Relaxed structures: Fm-3m LaSb(100) on Fm-3m KH(100)

4 cells of LaSb(100) on 5 of KH(100), with [01-1] along [01-3]; the film is strained by −3.9% and −3.9% in the plane and +0.6% along its normal. The learned potential PET-MAD placed the film on the substrate, for up to three pairs of terminations. DFT then relaxed up to 6 Å on each side of the interface, with the rest of the substrate held and the rest of the film rigid, and the same atoms of each slab alone.

The interface (35 H, 35 K, 16 La and 16 Sb atoms), relaxed in r2SCAN+rVV10:
102
Lattice="3.9764 7.9528 0 -7.9528 3.9764 0 0 0 43.2" pbc="T T F"
K 0 0 6.609
K -3.977 3.976 6.609
K 0 3.976 6.609
K -3.977 7.953 6.609
K 0 7.953 6.609
H -1.993 1.987 6.655
H -5.97 5.963 6.655
H -1.993 5.963 6.655
H 1.983 5.963 6.655
H -1.994 9.94 6.655
H -0.002 0.004 9.419
K -1.979 1.996 9.422
H -3.978 3.98 9.419
H -0.002 3.98 9.419
K -5.955 5.973 9.422
K -1.979 5.973 9.422
K 1.997 5.973 9.422
H -3.978 7.957 9.419
H -0.002 7.957 9.419
K -1.979 9.949 9.422
K 0 0 12.229
H -1.988 1.988 12.229
K -3.976 3.976 12.229
K 0 3.976 12.229
H -5.965 5.965 12.229
H -1.988 5.965 12.229
H 1.988 5.965 12.229
K -3.976 7.953 12.229
K 0 7.953 12.229
H -1.988 9.941 12.229
H 0 0 15.041
K -1.988 1.988 15.041
H -3.976 3.976 15.041
H 0 3.976 15.041
K -5.965 5.965 15.041
K -1.988 5.965 15.041
K 1.988 5.965 15.041
H -3.976 7.953 15.041
H 0 7.953 15.041
K -1.988 9.941 15.041
K 0 0 17.853
H -1.988 1.988 17.853
K -3.976 3.976 17.853
K 0 3.976 17.853
H -5.965 5.965 17.853
H -1.988 5.965 17.853
H 1.988 5.965 17.853
K -3.976 7.953 17.853
K 0 7.953 17.853
H -1.988 9.941 17.853
K -1.994 1.986 20.452
H -7.835 3.971 20.674
H -4.105 3.987 20.668
H 0.004 4.101 20.67
K -2.085 5.936 20.706
K 2.078 5.995 20.726
K -5.998 6.061 20.71
H -0.014 7.831 20.674
H -3.98 7.955 20.692
K -1.962 9.85 20.714
H -2.002 2.001 22.842
K 0.164 0.689 23.58
K -4.171 3.302 23.578
K -0.692 4.167 23.576
K 0.667 7.79 23.579
K -3.988 7.956 23.679
H 1.438 2.9 24.176
H -2.909 5.433 24.178
H 2.874 6.505 24.168
H -1.47 9.044 24.176
Sb -2.005 1.994 26.442
Sb -5.982 3.982 26.641
Sb -0.017 5.971 26.641
La 1.019 2.981 26.736
La -2.992 5.017 26.735
La 2.959 6.922 26.734
La -1.052 8.96 26.736
Sb -3.993 7.959 26.943
La -2.005 1.992 29.97
Sb 0.968 2.983 30.03
La -5.982 3.98 29.999
Sb -2.996 4.966 30.03
La -0.017 5.969 29.999
Sb 2.961 6.972 30.029
Sb -1.003 8.955 30.03
La -3.994 7.957 30.091
Sb -2.008 1.992 33.313
La 0.977 2.984 33.323
Sb -5.984 3.981 33.313
La -2.999 4.972 33.323
Sb -0.019 5.969 33.313
La 2.966 6.96 33.323
Sb -3.996 7.957 33.313
La -1.011 8.949 33.323
La -2.004 1.997 36.503
La -5.98 3.985 36.503
La -0.015 5.973 36.503
La -3.992 7.961 36.503
Sb 0.977 2.992 36.649
Sb -3 4.98 36.649
Sb 2.965 6.968 36.649
Sb -1.012 8.956 36.649

The strained slab of Fm-3m LaSb(100) alone (16 La and 16 Sb atoms), relaxed in r2SCAN+rVV10:
32
Lattice="3.9764 7.9528 0 -7.9528 3.9764 0 0 0 23.04" pbc="T T F"
Sb -2.012 1.997 6.548
Sb -5.988 3.985 6.548
Sb -0.024 5.973 6.548
Sb -4 7.962 6.548
La 0.97 2.991 6.651
La -3.006 4.979 6.651
La 2.958 6.967 6.651
La -1.018 8.955 6.651
La -5.988 3.98 9.85
La -4 7.956 9.85
La -2.012 1.992 9.85
Sb 0.971 2.986 9.883
Sb -3.006 4.974 9.883
La -0.023 5.968 9.85
Sb 2.959 6.962 9.883
Sb -1.017 8.95 9.883
Sb -2.01 1.984 13.158
La 0.975 2.975 13.167
Sb -5.987 3.972 13.158
La -3.002 4.964 13.167
Sb -0.022 5.96 13.158
La 2.963 6.952 13.167
Sb -3.999 7.949 13.158
La -1.014 8.94 13.167
La -2.006 1.988 16.347
La -5.983 3.976 16.347
La -0.018 5.965 16.347
La -3.995 7.953 16.347
Sb 0.974 2.983 16.493
Sb -3.003 4.971 16.493
Sb 2.962 6.96 16.493
Sb -1.014 8.948 16.493
